Relaxed structures: FrLiZnPo2

In FrLiZnPo2, one Po atom in 10 was replaced by S, Sb or Bi. All runs used one cell of 25 atoms, in which the atoms and the lattice relaxed.

FrLiZnPo2 (I-4m2), relaxed in PBEsol:
{"group": "I-4m2", "cell": {"a": 4.564, "c": 15.865}, "sites": [["Fr", "2a", 0, 0, 0], ["Li", "2d", 0, 0.5, 0.75], ["Po", "4e", 0, 0, 0.3533], ["Zn", "2c", 0, 0.5, 0.25]]}

FrLiZnPo2 (I-4m2), relaxed in CAM-B3LYP:
{"group": "I-4m2", "cell": {"a": 4.653, "c": 16.51}, "sites": [["Fr", "2a", 0, 0, 0], ["Li", "2d", 0, 0.5, 0.75], ["Po", "4e", 0, 0, 0.3475], ["Zn", "2c", 0, 0.5, 0.25]]}

S substituting for Po in FrLiZnPo2 (I-4m2), 1 in 10, relaxed in HSE06:
25
Lattice="9.2103 -4.5646 0 -4.6041 -9.1272 0 6.9072 2.2813 -8.1036" pbc="T T T"
Po 4.617 -9.105 -5.669
Po 9.21 -9.092 -5.669
Po 4.606 -4.601 -5.669
Po 9.199 -4.588 -5.669
Po 4.605 0 -5.658
Zn 2.303 -4.564 -4.064
Li 9.21 -2.283 -4.059
Zn 2.33 -9.153 -4.046
Zn 6.912 -8.94 -4.017
Li 0.01 -6.815 -4.04
Zn 6.904 -4.753 -4.017
Zn 11.486 -4.54 -4.046
Li 4.596 -2.313 -4.04
Li 4.762 -6.85 -3.915
Li 9.054 -6.842 -3.915
S 6.908 -6.846 -2.797
Po 6.912 -11.322 -2.42
Po 2.336 -6.859 -2.401
Po 6.904 -2.371 -2.42
Po 2.269 -2.269 -2.401
Fr 0.001 -9.128 -0.023
Fr 4.647 -9.104 -0.025
Fr 4.64 -4.607 -0.015
Fr 9.169 -4.588 -0.025
Fr -0.034 -4.521 -0.015

S substituting for Po in FrLiZnPo2 (I-4m2), 1 in 10, relaxed in PBEsol:
25
Lattice="9.0743 -4.4911 0 -4.5373 -8.9823 0 6.8058 2.2456 -7.9073" pbc="T T T"
Po 4.558 -8.958 -5.579
Po 9.065 -8.944 -5.579
Po 4.547 -4.529 -5.579
Po 9.053 -4.515 -5.579
Po 4.537 0 -5.573
Zn 2.293 -9.008 -3.957
Zn 2.269 -4.491 -3.975
Zn 11.318 -4.466 -3.957
Li 9.074 -2.245 -3.958
Zn 6.811 -8.794 -3.898
Li 0.006 -6.71 -3.944
Zn 6.801 -4.679 -3.898
Li 4.531 -2.272 -3.944
Li 4.693 -6.742 -3.82
Li 8.918 -6.732 -3.82
S 6.806 -6.737 -2.658
Po 6.808 -11.149 -2.316
Po 2.297 -6.75 -2.309
Po 6.803 -2.324 -2.316
Po 2.24 -2.232 -2.309
Fr 0 -8.982 -0.02
Fr 4.572 -8.958 -0.022
Fr -0.029 -4.452 -0.02
Fr 4.566 -4.53 -0.02
Fr 9.04 -4.515 -0.022

S substituting for Po in FrLiZnPo2 (I-4m2), 1 in 10, relaxed in r2SCAN:
25
Lattice="9.194 -4.5564 0 -4.5964 -9.1115 0 6.8952 2.2776 -8.097" pbc="T T T"
Po 4.614 -9.087 -5.664
Po 9.191 -9.071 -5.664
Po 4.601 -4.597 -5.664
Po 9.177 -4.581 -5.664
Po 4.597 0 -5.654
Zn 2.299 -4.556 -4.065
Li 9.194 -2.278 -4.055
Zn 2.327 -9.138 -4.048
Zn 6.901 -8.922 -4.007
Li 0.01 -6.803 -4.038
Zn 6.891 -4.747 -4.007
Zn 11.465 -4.531 -4.048
Li 4.587 -2.309 -4.038
Li 4.754 -6.839 -3.909
Li 9.037 -6.829 -3.909
S 6.896 -6.834 -2.775
Po 6.9 -11.305 -2.417
Po 2.333 -6.848 -2.402
Po 6.891 -2.364 -2.417
Po 2.265 -2.264 -2.402
Fr 0.001 -9.112 -0.025
Fr 4.644 -9.083 -0.029
Fr 4.635 -4.605 -0.021
Fr 9.148 -4.585 -0.029
Fr -0.038 -4.507 -0.021

S substituting for Po in FrLiZnPo2 (I-4m2), 1 in 10, relaxed in CAM-B3LYP:
25
Lattice="9.2417 -4.5853 0 -4.6191 -9.167 0 6.9304 2.2908 -8.2186" pbc="T T T"
Po 4.627 -9.149 -5.71
Po 9.247 -9.138 -5.708
Po 4.617 -4.616 -5.708
Po 9.237 -4.605 -5.71
Po 4.62 -0.001 -5.694
Zn 2.337 -9.195 -4.1
Zn 6.935 -8.984 -4.094
Li 0.013 -6.846 -4.094
Zn 6.929 -4.77 -4.094
Zn 2.311 -4.584 -4.115
Zn 11.526 -4.559 -4.1
Li 4.609 -2.322 -4.094
Li 9.241 -2.293 -4.114
Li 4.788 -6.881 -3.98
Li 9.076 -6.873 -3.98
S 6.932 -6.877 -2.89
Po 6.939 -11.363 -2.495
Po 2.359 -6.892 -2.471
Po 6.925 -2.391 -2.495
Po 2.263 -2.276 -2.471
Fr 0.001 -9.168 -0.024
Fr 4.658 -9.153 -0.019
Fr -0.03 -4.552 -0.005
Fr 4.652 -4.617 -0.005
Fr 9.206 -4.601 -0.019

Sb substituting for Po in FrLiZnPo2 (I-4m2), 1 in 10, spin-polarized, relaxed in HSE06:
25
Lattice="9.0976 -4.6449 0 -4.547 -9.2862 0 6.8223 2.3207 -8.2367" pbc="T T T"
Fr 11.359 -11.596 -8.21
Fr 11.387 -6.982 -8.21
Fr 6.808 -2.332 -8.229
Fr 11.387 -2.314 -8.229
Po 4.573 -9.323 -5.769
Po 9.082 -9.327 -5.761
Po 4.566 -4.605 -5.761
Po 9.075 -4.61 -5.769
Po 4.548 -0.001 -5.723
Li 4.593 -6.967 -4.296
Li 9.055 -6.965 -4.296
Zn 2.303 -9.312 -4.103
Li 0.031 -6.97 -4.101
Zn 2.275 -4.644 -4.141
Zn 11.345 -4.621 -4.103
Li 4.519 -2.318 -4.101
Li 9.097 -2.323 -4.105
Zn 6.823 -9.177 -4.016
Zn 6.824 -4.756 -4.016
Po 6.842 -11.609 -2.457
Po 2.418 -6.96 -2.49
Po 2.132 -2.328 -2.49
Po 6.805 -2.323 -2.457
Sb 6.824 -6.966 -2.44
Fr 0.001 -9.287 -0.04

Sb substituting for Po in FrLiZnPo2 (I-4m2), 1 in 10, spin-polarized, relaxed in PBEsol:
25
Lattice="8.9156 -4.5752 0 -4.4568 -9.1484 0 6.6862 2.2866 -8.0502" pbc="T T T"
Fr 11.129 -11.426 -8.04
Fr 11.161 -6.874 -8.04
Po 4.485 -9.176 -5.682
Po 8.894 -9.175 -5.678
Po 4.48 -4.549 -5.678
Po 8.889 -4.548 -5.682
Po 4.458 0 -5.651
Li 4.54 -6.865 -4.158
Li 8.834 -6.86 -4.158
Zn 2.256 -9.168 -4.009
Li 0.025 -6.862 -4.039
Zn 2.229 -4.575 -4.049
Zn 11.118 -4.556 -4.009
Li 4.433 -2.287 -4.039
Li 8.915 -2.288 -4.034
Zn 6.687 -9.016 -3.9
Zn 6.687 -4.708 -3.9
Po 6.708 -11.437 -2.362
Po 2.352 -6.855 -2.391
Po 2.107 -2.295 -2.391
Po 6.666 -2.288 -2.362
Sb 6.687 -6.862 -2.319
Fr 0.001 -9.149 -0.03
Fr -0.015 -4.578 0
Fr 4.474 -4.571 0

Sb substituting for Po in FrLiZnPo2 (I-4m2), 1 in 10, spin-polarized, relaxed in r2SCAN:
25
Lattice="9.08 -4.6373 0 -4.5385 -9.2717 0 6.8092 2.3172 -8.2358" pbc="T T T"
Fr 11.337 -11.577 -8.212
Fr 11.364 -6.97 -8.212
Fr 6.795 -2.328 -8.231
Fr 11.364 -2.311 -8.231
Po 4.562 -9.303 -5.768
Po 9.065 -9.306 -5.76
Po 4.556 -4.604 -5.76
Po 9.059 -4.607 -5.768
Po 4.54 -0.001 -5.727
Li 4.591 -6.957 -4.28
Li 9.03 -6.953 -4.28
Zn 2.297 -9.299 -4.104
Li 0.029 -6.957 -4.108
Zn 2.27 -4.636 -4.142
Zn 11.324 -4.611 -4.104
Li 4.512 -2.316 -4.108
Li 9.08 -2.319 -4.111
Zn 6.809 -9.146 -4.012
Zn 6.811 -4.764 -4.012
Po 6.829 -11.588 -2.46
Po 2.402 -6.95 -2.488
Po 2.139 -2.323 -2.488
Po 6.792 -2.322 -2.46
Sb 6.81 -6.955 -2.44
Fr 0.001 -9.272 -0.038

Sb substituting for Po in FrLiZnPo2 (I-4m2), 1 in 10, spin-polarized, relaxed in CAM-B3LYP:
25
Lattice="9.1869 -4.6614 0 -4.5912 -9.3184 0 6.889 2.3285 -8.3296" pbc="T T T"
Fr 2.287 -6.977 -8.304
Fr 11.495 -7.005 -8.304
Fr 6.879 -2.346 -8.308
Fr 11.494 -2.317 -8.308
Po 4.609 -9.352 -5.791
Po 9.178 -9.357 -5.786
Po 4.603 -4.624 -5.786
Po 9.172 -4.63 -5.791
Po 4.593 -0.001 -5.746
Li 4.578 -6.991 -4.359
Li 9.204 -6.991 -4.359
Zn 2.297 -4.66 -4.183
Zn 2.317 -9.349 -4.147
Zn 6.891 -9.202 -4.08
Li 0.025 -6.992 -4.138
Zn 6.89 -4.78 -4.08
Zn 11.465 -4.632 -4.147
Li 4.569 -2.328 -4.138
Li 9.186 -2.332 -4.142
Po 2.421 -6.985 -2.553
Po 2.174 -2.335 -2.553
Po 6.907 -11.645 -2.527
Sb 6.891 -6.991 -2.523
Po 6.875 -2.337 -2.527
Fr 0.002 -9.319 -0.036

Bi substituting for Po in FrLiZnPo2 (I-4m2), 1 in 10, spin-polarized, relaxed in HSE06:
25
Lattice="9.1083 -4.661 0 -4.5515 -9.3166 0 6.8299 2.3278 -8.2486" pbc="T T T"
Fr 2.284 -6.955 -8.204
Fr 11.381 -7.025 -8.204
Fr 6.833 -2.37 -8.226
Fr 11.382 -2.293 -8.226
Po 4.572 -9.355 -5.783
Po 9.097 -9.367 -5.772
Po 4.568 -4.613 -5.772
Po 9.092 -4.624 -5.783
Po 4.554 -0.001 -5.736
Li 4.597 -6.989 -4.324
Li 9.067 -6.991 -4.324
Zn 2.302 -9.338 -4.111
Li 0.037 -6.998 -4.107
Zn 2.278 -4.659 -4.143
Zn 11.362 -4.642 -4.111
Li 4.519 -2.32 -4.107
Li 9.108 -2.332 -4.116
Zn 6.83 -9.237 -4.037
Zn 6.834 -4.742 -4.037
Po 6.851 -11.661 -2.468
Po 2.431 -6.98 -2.5
Po 2.124 -2.338 -2.5
Po 6.813 -2.318 -2.468
Bi 6.832 -6.99 -2.379
Fr 0.002 -9.318 -0.044

Bi substituting for Po in FrLiZnPo2 (I-4m2), 1 in 10, spin-polarized, relaxed in PBEsol:
25
Lattice="8.9301 -4.5921 0 -4.4632 -9.1806 0 6.6966 2.2942 -8.0612" pbc="T T T"
Fr 2.237 -6.852 -8.03
Fr 11.159 -6.923 -8.03
Fr 6.699 -2.332 -8.043
Fr 11.161 -2.262 -8.043
Po 4.484 -9.217 -5.696
Po 8.914 -9.224 -5.687
Po 4.483 -4.551 -5.687
Po 8.912 -4.557 -5.696
Po 4.465 -0.001 -5.662
Li 4.542 -6.888 -4.204
Li 8.854 -6.886 -4.204
Zn 2.257 -9.197 -4.016
Li 0.037 -6.895 -4.035
Zn 2.233 -4.591 -4.049
Zn 11.139 -4.577 -4.016
Li 4.429 -2.287 -4.035
Li 8.93 -2.297 -4.035
Zn 6.696 -9.087 -3.927
Zn 6.7 -4.687 -3.927
Po 6.722 -11.49 -2.37
Po 2.382 -6.877 -2.4
Po 2.084 -2.305 -2.4
Po 6.674 -2.284 -2.37
Bi 6.698 -6.887 -2.265
Fr 0.001 -9.181 -0.031

Bi substituting for Po in FrLiZnPo2 (I-4m2), 1 in 10, spin-polarized, relaxed in r2SCAN:
25
Lattice="9.0912 -4.6541 0 -4.5433 -9.3037 0 6.8172 2.3248 -8.2461" pbc="T T T"
Fr 11.359 -7.015 -8.205
Fr 2.28 -6.944 -8.205
Fr 6.821 -2.366 -8.227
Fr 11.36 -2.29 -8.227
Po 4.561 -9.338 -5.781
Po 9.079 -9.348 -5.769
Po 4.559 -4.611 -5.769
Po 9.077 -4.621 -5.781
Po 4.545 -0.001 -5.74
Li 4.599 -6.98 -4.308
Li 9.039 -6.98 -4.308
Zn 2.296 -9.326 -4.111
Li 0.036 -6.987 -4.112
Zn 2.274 -4.653 -4.144
Zn 11.342 -4.634 -4.111
Li 4.511 -2.318 -4.112
Li 9.091 -2.328 -4.12
Zn 6.816 -9.213 -4.032
Zn 6.822 -4.747 -4.032
Po 6.838 -11.643 -2.47
Po 2.418 -6.971 -2.497
Po 2.129 -2.334 -2.497
Po 6.8 -2.317 -2.47
Bi 6.819 -6.98 -2.375
Fr 0.002 -9.305 -0.041

Bi substituting for Po in FrLiZnPo2 (I-4m2), 1 in 10, spin-polarized, relaxed in CAM-B3LYP:
25
Lattice="9.1929 -4.6768 0 -4.5935 -9.3477 0 6.8932 2.3355 -8.3427" pbc="T T T"
Fr 2.304 -6.986 -8.301
Fr 11.488 -7.041 -8.301
Fr 6.898 -2.375 -8.31
Fr 11.487 -2.304 -8.31
Po 4.608 -9.382 -5.804
Po 9.189 -9.393 -5.797
Po 4.602 -4.634 -5.797
Po 9.183 -4.645 -5.804
Po 4.596 -0.001 -5.758
Li 4.582 -7.011 -4.379
Li 9.209 -7.016 -4.379
Zn 2.318 -9.373 -4.156
Zn 2.299 -4.675 -4.188
Zn 11.473 -4.653 -4.156
Li 9.192 -2.34 -4.155
Zn 6.895 -9.26 -4.096
Li 0.027 -7.018 -4.149
Zn 6.896 -4.766 -4.096
Li 4.571 -2.332 -4.149
Po 2.428 -7.004 -2.566
Po 2.17 -2.346 -2.566
Po 6.912 -11.697 -2.537
Bi 6.896 -7.013 -2.462
Po 6.879 -2.33 -2.537
Fr 0.002 -9.349 -0.042
